Relaxed structures: P42/mnm GeO2(110) on I-42d MgSiAs2(101)

4 cells of GeO2(110) on 2 of MgSiAs2(101), with [001] along [010]; the film is strained by +2.6% and −2.0% in the plane and −0.7% along its normal. The learned potential PET-MAD placed the film on the substrate, for up to three pairs of terminations. DFT then relaxed up to 6 Å on each side of the interface, with the rest of the substrate held and the rest of the film rigid, and the same atoms of each slab alone.

The interface (As40Ge48Mg20O96Si20), relaxed in r2SCAN+rVV10:
224
Lattice="5.9008 0 0 0 12.1927 0 0 0 60.48" pbc="T T F"
As 1.973 11.892 7.658
Mg 0.703 9.879 8.498
Mg 0.472 1.369 8.932
As 1.628 3.747 9.24
As 4.248 9.484 9.431
Si 2.984 11.473 9.698
As 1.258 7.453 10.193
Si 0.31 5.349 10.268
As 4.251 1.155 10.458
Si 3 3.054 11.053
Si 5.794 9.175 11.176
As 1.496 10.916 11.535
As 4.375 4.934 11.568
Mg 2.864 6.967 12.272
Mg 0.037 0.71 12.418
As 1.713 2.647 13.009
As 4.6 8.711 13.106
Mg 0 4.532 13.682
Mg 2.95 10.628 13.682
As 4.426 0.419 14.514
As 1.475 6.516 14.514
Si 2.95 2.197 14.973
Si 0 8.294 14.973
As 4.213 4.079 15.619
As 1.262 10.175 15.619
Si 2.95 5.96 16.264
Si 0 12.056 16.264
As 1.475 1.641 16.723
As 4.426 7.738 16.723
Mg 0 3.625 17.555
Mg 2.95 9.722 17.555
As 1.688 5.507 18.201
As 4.638 11.603 18.201
Mg 2.95 1.291 18.846
Mg 0 7.388 18.846
As 4.426 3.275 19.678
As 1.475 9.372 19.678
Si 2.95 5.053 20.137
Si 0 11.15 20.137
As 1.262 0.838 20.782
As 4.213 6.934 20.782
Si 0 2.719 21.428
Si 2.95 8.815 21.428
As 1.475 4.497 21.887
As 4.426 10.594 21.887
Mg 2.95 0.385 22.719
Mg 0 6.481 22.719
As 4.638 2.266 23.364
As 1.688 8.362 23.364
Mg 2.95 4.147 24.01
Mg 0 10.243 24.01
As 1.475 0.035 24.841
As 4.426 6.131 24.841
Si 0 1.813 25.301
Si 2.95 7.909 25.301
As 1.262 3.694 25.946
As 4.213 9.79 25.946
Si 0 5.575 26.592
Si 2.95 11.671 26.592
As 4.426 1.257 27.051
As 1.475 7.353 27.051
Mg 2.95 3.241 27.883
Mg 0 9.337 27.883
As 1.665 11.239 28.457
As 4.636 5.147 28.568
Mg 5.855 0.803 29.249
Mg 2.854 6.963 29.262
As 4.384 8.956 29.936
As 1.327 2.906 30
Si 2.901 10.751 30.362
Si 5.869 4.795 30.566
Si 3.19 2.457 31.206
As 4.197 0.374 31.261
As 1.282 6.593 31.352
Si 5.9 8.588 31.729
As 1.232 10.556 31.975
As 4.51 3.968 32.331
Mg 3.21 6.122 33.297
As 4.269 8.631 33.418
Mg 3.396 11.172 33.498
O 1.997 5.734 34.858
O 4.79 5.81 34.902
O 4.794 11.78 34.886
O 2.034 11.865 34.88
Ge 4.855 8.752 35.843
O 0.448 1.528 35.915
O 0.451 3.85 35.916
Ge 0.448 5.76 35.911
Ge 0.465 11.808 35.891
O 3.409 1.55 36.001
O 3.397 3.838 35.978
O 0.519 7.612 36.028
O 0.508 9.951 35.975
Ge 3.39 5.746 36.144
O 3.319 9.961 36.091
Ge 1.924 2.691 36.24
Ge 4.878 2.7 36.225
O 3.309 7.608 36.174
Ge 3.402 11.845 36.177
Ge 1.912 8.791 36.328
O 1.89 5.659 37.315
O 4.885 5.684 37.323
O 1.897 11.896 37.325
O 4.896 11.876 37.32
O 1.906 2.694 38.026
O 4.878 2.695 38.02
O 4.876 8.798 37.967
O 1.895 8.812 38.09
O 0.436 0.855 39.227
O 3.389 0.852 39.205
O 0.433 4.537 39.234
O 3.383 4.537 39.213
Ge 1.901 5.739 39.192
Ge 4.865 5.743 39.187
O 0.434 6.924 39.215
O 3.38 6.923 39.197
Ge 0.404 8.793 39.226
Ge 3.418 8.792 39.214
O 0.434 10.66 39.224
O 3.389 10.661 39.199
Ge 1.905 11.84 39.199
Ge 4.87 11.839 39.191
Ge 0.436 2.696 39.267
Ge 3.39 2.695 39.265
O 1.912 2.695 40.419
O 4.862 2.695 40.419
O 1.912 8.792 40.419
O 4.862 8.792 40.419
O 1.912 5.741 41.098
O 4.862 5.741 41.098
O 1.912 11.837 41.098
O 4.862 11.837 41.098
O 0.435 1.509 42.302
O 3.386 1.509 42.302
Ge 1.91 2.693 42.304
Ge 4.861 2.693 42.304
O 0.435 3.878 42.307
O 3.385 3.878 42.307
Ge 0.436 5.742 42.304
Ge 3.387 5.742 42.304
O 0.435 7.605 42.302
O 3.386 7.605 42.302
Ge 1.91 8.79 42.304
Ge 4.861 8.79 42.304
O 0.435 9.974 42.307
O 3.385 9.974 42.307
Ge 0.436 11.838 42.304
Ge 3.387 11.838 42.304
O 1.912 5.744 43.51
O 4.862 5.744 43.51
O 1.912 11.84 43.51
O 4.862 11.84 43.51
O 1.912 2.693 44.189
O 4.862 2.693 44.189
O 1.912 8.789 44.189
O 4.862 8.789 44.189
O 0.435 0.83 45.397
O 3.385 0.83 45.397
Ge 0.436 2.693 45.395
Ge 3.387 2.693 45.395
O 0.435 4.557 45.393
O 3.386 4.557 45.393
Ge 1.91 5.742 45.395
Ge 4.861 5.742 45.395
O 0.435 6.926 45.397
O 3.385 6.926 45.397
Ge 0.436 8.79 45.395
Ge 3.387 8.79 45.395
O 0.435 10.653 45.393
O 3.386 10.653 45.393
Ge 1.91 11.838 45.395
Ge 4.861 11.838 45.395
O 1.912 2.695 46.601
O 4.862 2.695 46.601
O 1.912 8.792 46.601
O 4.862 8.792 46.601
O 1.912 5.741 47.28
O 4.862 5.741 47.28
O 1.912 11.837 47.28
O 4.862 11.837 47.28
Ge 0.436 5.741 48.424
Ge 3.387 5.741 48.424
Ge 0.436 11.837 48.424
Ge 3.387 11.837 48.424
O 0.437 1.49 48.477
O 3.387 1.49 48.477
Ge 1.911 2.693 48.537
Ge 4.862 2.693 48.537
O 0.436 3.895 48.482
O 3.387 3.895 48.482
O 0.437 7.587 48.477
O 3.387 7.587 48.477
Ge 1.911 8.789 48.537
Ge 4.862 8.789 48.537
O 0.436 9.992 48.482
O 3.387 9.992 48.482
O 1.911 5.742 49.662
O 4.861 5.742 49.662
O 1.911 11.838 49.662
O 4.861 11.838 49.662
O 1.912 2.69 50.393
O 4.863 2.69 50.393
O 1.912 8.786 50.393
O 4.863 8.786 50.393
Ge 1.909 5.74 51.444
Ge 4.859 5.74 51.444
Ge 1.909 11.837 51.444
Ge 4.859 11.837 51.444
O 0.433 0.777 51.745
O 3.384 0.777 51.745
O 0.435 4.606 51.737
O 3.385 4.606 51.737
O 0.433 6.873 51.745
O 3.384 6.873 51.745
O 0.435 10.702 51.737
O 3.385 10.702 51.737
Ge 0.432 2.692 51.775
Ge 3.383 2.692 51.775
Ge 0.432 8.788 51.775
Ge 3.383 8.788 51.775
O 1.907 2.696 52.825
O 4.857 2.696 52.825
O 1.907 8.792 52.825
O 4.857 8.792 52.825

The interface (As40Ge48Mg20O96Si20), relaxed in r2SCAN+rVV10:
224
Lattice="5.9008 0 0 0 12.1927 0 0 0 60.48" pbc="T T F"
As 3.879 5.137 7.925
Mg 3.267 7.622 8.744
As 4.473 9.982 8.922
Mg 0.896 1.239 9.012
As 1.822 3.892 9.05
Si 2.836 11.668 9.514
Si 5.691 5.374 9.574
As 1.031 7.398 10.059
As 4.349 1.261 10.236
Si 5.776 9.337 10.821
Si 3.106 3.167 10.965
As 1.506 10.967 11.396
As 4.457 4.982 11.52
Mg 2.785 6.966 12.132
Mg 0.028 0.725 12.276
As 1.72 2.644 12.824
As 4.617 8.751 12.833
Mg 0 4.532 13.516
Mg 2.95 10.628 13.516
As 4.426 0.419 14.348
As 1.475 6.516 14.348
Si 2.95 2.197 14.807
Si 0 8.294 14.807
As 4.213 4.079 15.452
As 1.262 10.175 15.452
Si 2.95 5.96 16.098
Si 0 12.056 16.098
As 1.475 1.641 16.557
As 4.426 7.738 16.557
Mg 0 3.625 17.389
Mg 2.95 9.722 17.389
As 1.688 5.507 18.034
As 4.638 11.603 18.034
Mg 2.95 1.291 18.68
Mg 0 7.388 18.68
As 4.426 3.275 19.511
As 1.475 9.372 19.511
Si 2.95 5.053 19.971
Si 0 11.15 19.971
As 1.262 0.838 20.616
As 4.213 6.934 20.616
Si 0 2.719 21.262
Si 2.95 8.815 21.262
As 1.475 4.497 21.721
As 4.426 10.594 21.721
Mg 2.95 0.385 22.552
Mg 0 6.481 22.552
As 4.638 2.266 23.198
As 1.688 8.362 23.198
Mg 2.95 4.147 23.843
Mg 0 10.243 23.843
As 1.475 0.035 24.675
As 4.426 6.131 24.675
Si 0 1.813 25.134
Si 2.95 7.909 25.134
As 1.262 3.694 25.78
As 4.213 9.79 25.78
Si 0 5.575 26.425
Si 2.95 11.671 26.425
As 4.426 1.257 26.885
As 1.475 7.353 26.885
Mg 2.95 3.241 27.716
Mg 0 9.337 27.716
As 4.622 5.142 28.338
As 1.675 11.233 28.387
Mg 2.91 6.937 29.028
Mg 5.827 0.891 29.072
As 1.439 2.909 29.741
As 4.285 8.992 29.855
Si 5.889 4.678 30.246
Si 2.887 10.864 30.389
As 1.26 6.539 31.043
As 4.149 0.519 31.06
Si 0.263 8.62 31.076
Si 2.859 2.462 31.577
As 4.469 4.117 32.028
As 1.468 10.219 32.176
Mg 5.832 0.246 33.09
As 1.075 2.868 33.116
Mg 2.624 5.595 33.182
O 4.38 0.038 34.568
O 1.24 0.086 34.633
O 1.325 6.097 34.604
O 4.078 6.182 34.568
Ge 2.817 0.047 35.625
Ge 5.647 6.125 35.604
O 5.699 8.018 35.613
O 2.778 10.356 35.632
O 2.858 1.896 35.736
Ge 1.287 3.062 35.651
O 5.622 4.271 35.687
O 2.739 8.051 35.733
O 5.722 10.331 35.718
O 2.81 4.255 35.76
Ge 5.728 0.05 35.892
O 5.648 1.924 35.872
Ge 2.729 6.154 35.887
Ge 1.284 9.195 35.936
Ge 4.235 9.187 35.947
Ge 4.234 3.095 36.023
O 1.308 0.006 37.049
O 1.245 6.16 37.03
O 4.235 6.183 37.031
O 4.221 12.164 37.037
O 1.284 3.108 37.672
O 1.275 9.192 37.741
O 4.226 9.195 37.744
O 4.222 3.115 37.792
Ge 1.282 0.048 38.91
Ge 4.222 0.045 38.916
O 2.753 1.237 38.93
O 5.702 1.232 38.915
Ge 2.724 3.101 38.944
Ge 5.725 3.094 38.939
O 2.741 4.966 38.919
O 5.693 4.957 38.927
Ge 1.261 6.143 38.904
Ge 4.224 6.144 38.916
O 2.743 7.341 38.927
O 5.691 7.347 38.943
O 2.752 11.035 38.947
O 5.702 11.045 38.935
Ge 2.747 9.189 38.98
Ge 5.699 9.197 38.979
O 1.271 3.099 40.134
O 4.221 3.099 40.134
O 1.271 9.195 40.134
O 4.221 9.195 40.134
O 1.271 0.048 40.813
O 4.222 0.048 40.813
O 1.271 6.144 40.813
O 4.222 6.144 40.813
Ge 2.746 0.049 42.019
Ge 5.697 0.049 42.019
O 2.745 1.912 42.017
O 5.696 1.912 42.017
Ge 1.27 3.097 42.019
Ge 4.22 3.097 42.019
O 2.745 4.281 42.021
O 5.695 4.281 42.021
Ge 2.746 6.145 42.019
Ge 5.697 6.145 42.019
O 2.745 8.008 42.017
O 5.696 8.008 42.017
Ge 1.27 9.193 42.019
Ge 4.22 9.193 42.019
O 2.745 10.378 42.021
O 5.695 10.378 42.021
O 1.271 0.051 43.225
O 4.221 0.051 43.225
O 1.271 6.147 43.225
O 4.221 6.147 43.225
O 1.271 3.096 43.904
O 4.222 3.096 43.904
O 1.271 9.192 43.904
O 4.222 9.192 43.904
Ge 1.27 0.049 45.11
Ge 4.22 0.049 45.11
O 2.745 1.233 45.112
O 5.695 1.233 45.112
Ge 2.746 3.097 45.11
Ge 5.697 3.097 45.11
O 2.745 4.96 45.108
O 5.696 4.96 45.108
Ge 1.27 6.145 45.11
Ge 4.22 6.145 45.11
O 2.745 7.329 45.112
O 5.695 7.329 45.112
Ge 2.746 9.193 45.11
Ge 5.697 9.193 45.11
O 2.745 11.057 45.108
O 5.696 11.057 45.108
O 1.271 3.099 46.316
O 4.221 3.099 46.316
O 1.271 9.195 46.316
O 4.221 9.195 46.316
O 1.271 0.048 46.995
O 4.222 0.048 46.995
O 1.271 6.144 46.995
O 4.222 6.144 46.995
Ge 2.746 0.048 48.138
Ge 5.697 0.048 48.138
Ge 2.746 6.144 48.138
Ge 5.697 6.144 48.138
O 2.747 1.894 48.192
O 5.697 1.894 48.192
O 2.746 4.299 48.197
O 5.697 4.299 48.197
O 2.747 7.99 48.192
O 5.697 7.99 48.192
O 2.746 10.395 48.197
O 5.697 10.395 48.197
Ge 1.271 3.096 48.251
Ge 4.221 3.096 48.251
Ge 1.271 9.193 48.251
Ge 4.221 9.193 48.251
O 1.27 0.049 49.377
O 4.221 0.049 49.377
O 1.27 6.145 49.377
O 4.221 6.145 49.377
O 1.272 3.093 50.108
O 4.222 3.093 50.108
O 1.272 9.189 50.108
O 4.222 9.189 50.108
Ge 1.268 0.047 51.159
Ge 4.219 0.047 51.159
Ge 1.268 6.144 51.159
Ge 4.219 6.144 51.159
O 2.743 1.18 51.46
O 5.694 1.18 51.46
Ge 2.742 3.095 51.49
Ge 5.693 3.095 51.49
O 2.745 5.009 51.452
O 5.695 5.009 51.452
O 2.743 7.276 51.46
O 5.694 7.276 51.46
Ge 2.742 9.192 51.49
Ge 5.693 9.192 51.49
O 2.745 11.106 51.452
O 5.695 11.106 51.452
O 1.266 3.099 52.54
O 4.217 3.099 52.54
O 1.266 9.195 52.54
O 4.217 9.195 52.54
